Relaxed structures: amorphous Fe68Nb19B13

A learned potential made each cell by melting and quenching, and DFT then relaxed it at 0 K.

A cell of the glass, with its volume free (13 B, 68 Fe and 19 Nb atoms), relaxed in r2SCAN:
100
Lattice="10.692 0 0 0 10.692 0 0 0 10.692" pbc="T T T"
Fe 10.225 8.326 0.028
Fe 8.134 1.015 0.099
Fe 1.279 2.71 0.054
Fe 7.213 7.937 0.117
Fe 6.825 4.841 0.401
Nb 5.781 2.171 0.483
B 8.198 3.088 0.564
B 5.28 8.621 0.677
Nb 10.48 4.479 0.795
Fe 4.485 4.684 1.057
Fe 0.877 6.706 1.205
B 1.59 1.117 1.395
Nb 1.599 9.329 1.353
Nb 4.075 10.501 1.433
Fe 9.93 2.119 1.52
Fe 3.301 2.533 1.511
Nb 8.732 6.646 1.497
Nb 3.528 7.281 1.538
Fe 8.939 9.707 1.498
Fe 6.652 10.212 1.497
Fe 5.965 6.454 2.016
Fe 2.185 4.862 2.102
Fe 8.132 4.172 2.321
B 5.329 8.771 2.433
Fe 0.032 0.159 2.491
Fe 10.4 8.159 2.755
Nb 7.841 1.519 2.885
Fe 1.223 2.756 2.856
Fe 5.832 3.717 3.033
Fe 7.374 8.212 2.984
Fe 5.052 1.43 3.094
Fe 10.26 5.762 3.261
Fe 2.387 0.755 3.368
Fe 1.964 7.281 3.528
Fe 4.105 5.384 3.68
Fe 9.931 3.486 3.842
Fe 3.505 9.412 3.805
B 8.955 7.288 3.955
Fe 4.925 7.546 4.014
Fe 3.419 3.024 4.15
Fe 1.024 9.576 4.206
Fe 9.077 9.553 4.158
Nb 6.271 9.995 4.347
Fe 10.338 1.216 4.405
Fe 1.408 5.106 4.432
Nb 7.101 5.886 4.493
Fe 7.787 3.598 4.804
B 8.353 0.568 4.996
Fe 4.093 0.725 5.28
Nb 0.111 7.474 5.473
B 4.914 6.086 5.615
Fe 1.729 1.051 5.696
Fe 3.133 7.27 5.739
Nb 6.532 1.711 5.798
Fe 5.458 4.087 5.785
Fe 9.762 4.924 5.812
B 4.318 9.335 5.828
Fe 1.087 3.341 5.938
Fe 3.142 4.778 5.855
Fe 8.312 7.839 5.867
Fe 5.986 8.009 6.016
Fe 2.211 9.427 6.234
Fe 10.471 10.147 6.308
Nb 9.409 2.134 6.499
Fe 3.53 2.641 6.807
Fe 8.073 10.124 6.756
Fe 1.202 5.769 7.076
Fe 5.8 10.352 7.097
Fe 6.186 6.108 7.352
Nb 7.644 4.022 7.504
Fe 8.856 6.231 7.652
Nb 3.556 0.223 7.849
B 2.225 4.029 7.763
Fe 3.896 5.57 7.804
Fe 4.477 8.344 7.754
Fe 9.759 8.422 7.894
Nb 1.204 1.83 8.249
Fe 7.156 8.149 8.226
Fe 5.448 2.126 8.265
Fe 10.664 4.209 8.291
Fe 2.363 7.434 8.267
Fe 9.772 0.4 8.405
Fe 7.578 1.244 8.392
Nb 1.128 9.487 8.931
Fe 5.525 4.343 9.184
B 7.239 6.256 9.29
Fe 3.521 2.898 9.421
Fe 0.146 6.549 9.358
Fe 9.512 2.546 9.524
B 8.771 7.22 9.553
Nb 5.866 10.129 9.633
B 7.374 3.052 9.675
Fe 8.744 4.86 9.746
Fe 8.528 9.616 9.66
Nb 4.998 6.858 9.865
Nb 2.396 5.191 10.021
Fe 3.518 9.037 10.01
Fe 2.593 0.682 10.257
B 1.891 7.624 10.34
Fe 10.684 0.439 10.634

A cell of the glass, with its volume free (13 B, 68 Fe and 19 Nb atoms), relaxed in r2SCAN:
100
Lattice="10.6824 0 0 0 10.6824 0 0 0 10.6824" pbc="T T T"
Nb 7.146 7.947 0.021
Fe 9.735 1.628 0.126
Fe 7.812 3.604 0.072
Nb 0.055 3.909 0.056
Fe 8.795 5.931 0.095
B 1.947 5.339 0.347
Fe 4.518 7.78 0.346
Fe 2.91 9.786 0.362
Nb 8.136 10.379 0.508
B 0.651 8.887 0.628
Fe 4.114 5.539 1.012
Fe 5.992 1.878 1.228
Nb 3.102 3.256 1.192
Fe 0.171 6.618 1.175
Nb 5.521 10.085 1.628
Fe 3.173 0.768 2.048
Nb 6.314 4.432 1.988
Fe 9.521 8.632 2.006
Fe 10.619 0.077 2.058
Fe 0.681 2.292 2.144
Nb 8.578 2.247 2.165
Fe 5.637 7.108 2.222
Fe 9.268 4.703 2.321
Fe 8.163 6.736 2.337
B 7.356 8.661 2.258
Fe 1.306 4.739 2.366
Fe 2.635 6.764 2.397
Fe 1.323 8.741 2.509
Fe 3.673 9.042 3.021
Nb 5.035 2.282 3.496
Fe 4.158 4.856 3.495
Nb 8.028 10.537 3.456
Fe 2.351 2.782 3.717
Nb 10.579 6.623 3.869
Fe 10.528 3.646 4.033
Fe 6.033 8.72 3.954
Nb 2.061 0.157 4.238
Fe 4.318 7.095 4.242
Fe 10.147 1.272 4.264
Fe 7.995 3.354 4.295
Fe 10.564 9.416 4.443
Fe 4.899 0.111 4.542
Nb 6.793 6.001 4.483
Fe 8.415 8.247 4.508
B 9.008 5.098 4.606
Fe 1.998 5.117 4.684
Fe 2.148 7.961 4.726
Fe 7.113 1.421 5.238
Fe 5.838 3.949 5.306
Fe 3.553 3.427 5.659
Fe 1.199 2.737 5.826
B 5.18 2.077 5.921
Fe 6.757 9.87 5.899
B 8.03 4.52 6.041
Fe 4.228 8.942 5.954
Fe 8.991 10.447 6.067
Fe 10.418 4.684 6.211
Fe 8.847 6.511 6.231
Fe 3.326 1.083 6.291
Nb 4.132 5.988 6.304
Fe 1.001 6.651 6.315
Fe 9.319 2.371 6.388
Fe 6.406 7.629 6.427
Fe 0.469 0.58 6.475
B 8.224 8.498 6.586
Fe 1.953 9.522 6.559
Fe 6.961 2.889 7.059
Fe 5.521 0.65 7.318
B 7.765 0.927 7.325
Fe 2.1 4.731 7.286
Nb 10.358 8.512 7.272
B 2.534 2.753 7.425
Fe 6.421 5.4 7.388
B 5.559 9.322 7.577
Fe 2.587 7.603 7.777
Fe 4.611 3.158 7.915
Fe 0.405 2.953 8.182
Fe 3.632 9.97 8.193
Fe 7.527 9.586 8.31
Fe 2.043 1.005 8.359
Nb 8.76 4.755 8.358
Fe 8.122 7.213 8.425
Nb 9.819 0.31 8.598
Fe 5.274 7.568 8.552
Fe 8.711 2.458 8.834
B 6.66 3.77 8.886
Nb 0.483 6.084 8.974
Nb 3.652 5.674 9.239
Fe 1.312 9.343 9.237
Fe 2.451 3.426 9.429
Nb 6.617 1.45 9.454
B 3.416 8.404 9.483
Fe 5.357 9.776 9.738
Fe 6.37 5.633 9.947
Fe 9.805 8.277 9.967
Fe 4.017 1.225 10.279
Fe 5.14 3.604 10.323
Fe 2.012 7.415 10.622
Fe 1.408 1.256 10.652
B 10.53 10.278 10.67

A cell of the glass, with its volume free (13 B, 68 Fe and 19 Nb atoms), relaxed in r2SCAN:
100
Lattice="10.7129 0 0 0 10.7129 0 0 0 10.7129" pbc="T T T"
Fe 3.266 0.07 0.341
Fe 7.836 2.844 0.493
Fe 9.421 4.762 0.485
Nb 4.177 3.013 0.645
B 9.747 0.09 0.945
Fe 2.802 5.732 0.891
Fe 3.774 8.009 0.901
Nb 5.67 9.899 0.941
Fe 1.011 0.096 1.063
Nb 1.071 3.942 1.248
Nb 9.077 7.48 1.4
Fe 6.384 4.335 1.508
Fe 1.055 7.692 1.863
Fe 8.086 9.856 1.925
B 4.599 5.196 2.005
B 10.412 5.705 2.043
Fe 6.667 1.43 2.113
Nb 6.175 7.266 2.086
Fe 2.344 1.883 2.184
Nb 9.759 1.934 2.354
Fe 2.556 9.559 2.442
Fe 8.148 5.458 2.593
Fe 4.28 0.628 2.682
B 4.559 8.901 2.821
Fe 5.061 3.037 3.005
Fe 3.111 4.255 3.066
Nb 10.293 9.783 3.168
Nb 3.505 6.917 3.261
Fe 1.217 5.638 3.365
Fe 6.135 9.942 3.49
Fe 9.909 4.281 3.628
Fe 9.896 6.852 3.733
Fe 5.678 5.326 3.935
Fe 7.978 0.472 4.006
B 3.45 2.161 3.982
Nb 7.487 3.291 4.036
Fe 8.032 8.492 4.038
Fe 1.584 0.506 4.071
Nb 1.345 3.206 4.478
Nb 1.319 7.994 4.617
Fe 5.466 1.393 4.813
Fe 9.843 1.686 4.802
Fe 5.643 7.808 4.764
Nb 3.804 9.819 4.935
B 2.521 5.446 4.981
Fe 7.898 5.96 5.05
B 4.161 6.15 5.351
Nb 4.288 3.833 5.574
Fe 0.44 5.737 5.846
Fe 6.513 10.173 5.824
Fe 3.138 1.497 5.948
Fe 9.816 7.852 5.855
Fe 7.633 1.751 6.102
Fe 3.156 7.738 6.144
Fe 1.148 9.967 6.146
Nb 9.25 10.291 6.28
Nb 9.587 3.809 6.366
Fe 0.81 1.571 6.467
Fe 7.474 8.122 6.498
Fe 5.778 6.201 6.671
Fe 7.015 4.098 6.83
Fe 1.833 3.675 6.954
B 9.708 1.625 7.135
Fe 2.806 5.671 7.092
Fe 5.107 8.549 7.133
Fe 4.587 0.161 7.327
Fe 5.552 2.242 7.397
Fe 8.643 6.199 7.382
B 2.226 0.53 7.511
Nb 0.584 7.855 7.963
Fe 2.735 9.363 7.962
Fe 4.697 4.713 8.196
B 1.733 2.045 8.3
Fe 6.789 10.181 8.333
Fe 0.376 5.313 8.358
Fe 8.868 8.88 8.392
B 6.843 5.384 8.473
Nb 8.072 1.865 8.588
Fe 10.694 2.95 8.638
Fe 6.508 7.395 8.71
Nb 0.272 0.146 8.823
Fe 3.426 1.245 9.033
Fe 8.663 4.327 9.011
B 4.496 2.912 9.066
Nb 3.434 6.991 9.101
Fe 2.54 4.059 9.321
Fe 4.636 9.355 9.426
Fe 9.3 6.838 9.544
Fe 6.346 3.668 9.556
Fe 5.706 1.202 9.879
Fe 1.641 2.03 10.443
Fe 7.516 8.657 10.398
Fe 1.848 8.783 10.407
B 5.556 7.682 10.528
Fe 8.009 0.371 10.636
Fe 4.947 5.635 10.631
Fe 7.309 5.926 10.579
Fe 0.722 6.423 10.585
Fe 10.129 9.09 10.576
Fe 10.004 2.048 10.653

A cell of the glass, with its volume free (13 B, 68 Fe and 19 Nb atoms), relaxed in r2SCAN:
100
Lattice="10.6808 0 0 0 10.6808 0 0 0 10.6808" pbc="T T T"
Fe 8.678 5.834 0.238
Fe 7.778 8.24 0.301
Fe 9.893 9.438 0.321
Fe 0.674 2.693 0.497
Fe 3.278 9.906 0.454
Nb 0.596 6.774 0.556
Fe 6.143 6.583 0.734
Nb 6.622 2.011 0.843
B 10.14 4.548 0.832
B 4.233 6.093 0.902
Fe 4.974 4.162 1.044
Fe 5.873 9.865 1.107
Fe 1.318 9.023 1.522
Fe 4.453 1.173 1.73
Fe 2.097 0.833 1.892
Fe 2.944 3.213 1.947
B 7.788 6.625 1.931
Fe 10.534 0.58 2.011
Nb 9.087 2.861 2.045
Fe 4.308 8.182 2.001
Fe 1 4.668 2.115
Fe 2.749 6.255 2.126
Fe 7.133 4.569 2.341
Fe 9.313 7.97 2.275
Nb 8.197 10.518 2.26
Fe 9.516 5.567 2.637
Fe 6.742 8.328 2.708
Fe 5.183 6.042 3.074
Fe 0.854 7.142 3.187
Fe 2.712 9.684 3.363
Nb 0.91 2.635 3.471
Nb 5.106 3.177 3.528
Nb 5.518 0.002 3.677
Fe 10.618 9.459 3.665
Fe 7.374 2.101 3.857
Fe 2.949 4.624 3.906
Fe 3.355 1.447 3.956
Fe 7.492 6.512 4.024
B 8.531 8.766 4.111
Fe 9.586 1.227 4.378
Fe 9.109 3.961 4.468
Nb 3.046 7.443 4.578
Fe 9.621 7.106 4.677
Fe 5.468 8.058 4.778
Fe 1.224 0.545 4.853
Nb 0.657 5.138 4.916
Fe 6.851 4.372 4.966
Fe 7.836 10.517 4.999
B 0.826 7.585 5.389
B 1.518 9.216 5.373
Fe 4.674 5.167 5.464
B 6.036 9.95 5.839
B 6.418 6.329 5.899
Nb 3.689 10.129 5.92
Fe 0.249 2.557 6.035
Nb 2.833 2.808 5.962
Fe 7.462 8.225 5.973
Nb 5.798 1.795 6.134
Nb 9.935 9.158 6.297
Fe 8.402 2.688 6.37
Fe 2.597 5.813 6.376
Fe 8.488 5.82 6.374
B 9.822 0.848 6.618
B 9.901 4.257 6.682
Fe 0.066 6.368 7.063
Fe 1.922 8.165 7.118
Fe 7.823 0.449 7.313
Nb 4.729 7.25 7.329
Nb 1.363 0.194 7.424
Nb 6.349 4.505 7.54
Fe 1.15 4.305 7.564
Fe 3.734 4.393 7.817
Fe 5.657 10.025 7.809
Fe 3.961 1.304 7.911
Fe 7.65 8.831 8.271
B 6.095 1.232 8.513
Nb 10.162 2.339 8.518
Fe 8.8 4.712 8.493
Fe 3.503 9.299 8.575
Fe 1.952 6.507 8.719
Fe 9.722 10.418 8.726
Fe 2.022 2.475 8.761
Fe 7.615 2.471 8.921
Nb 9.656 7.483 8.915
Fe 7.121 6.584 8.984
Fe 5.032 3.002 9.313
B 2.779 0.389 9.362
Fe 4.854 5.721 9.536
Fe 1.255 8.888 9.483
Fe 0.205 4.796 9.628
Fe 5.494 8.452 9.817
Fe 4.923 0.347 9.942
Fe 7.396 10.575 9.902
Fe 0.951 0.473 10.321
Fe 6.929 4.388 10.275
B 9.138 3.607 10.351
Nb 2.663 4.598 10.393
Fe 3.178 7.503 10.526
Fe 3.219 1.942 10.649
Fe 9.209 1.285 10.662
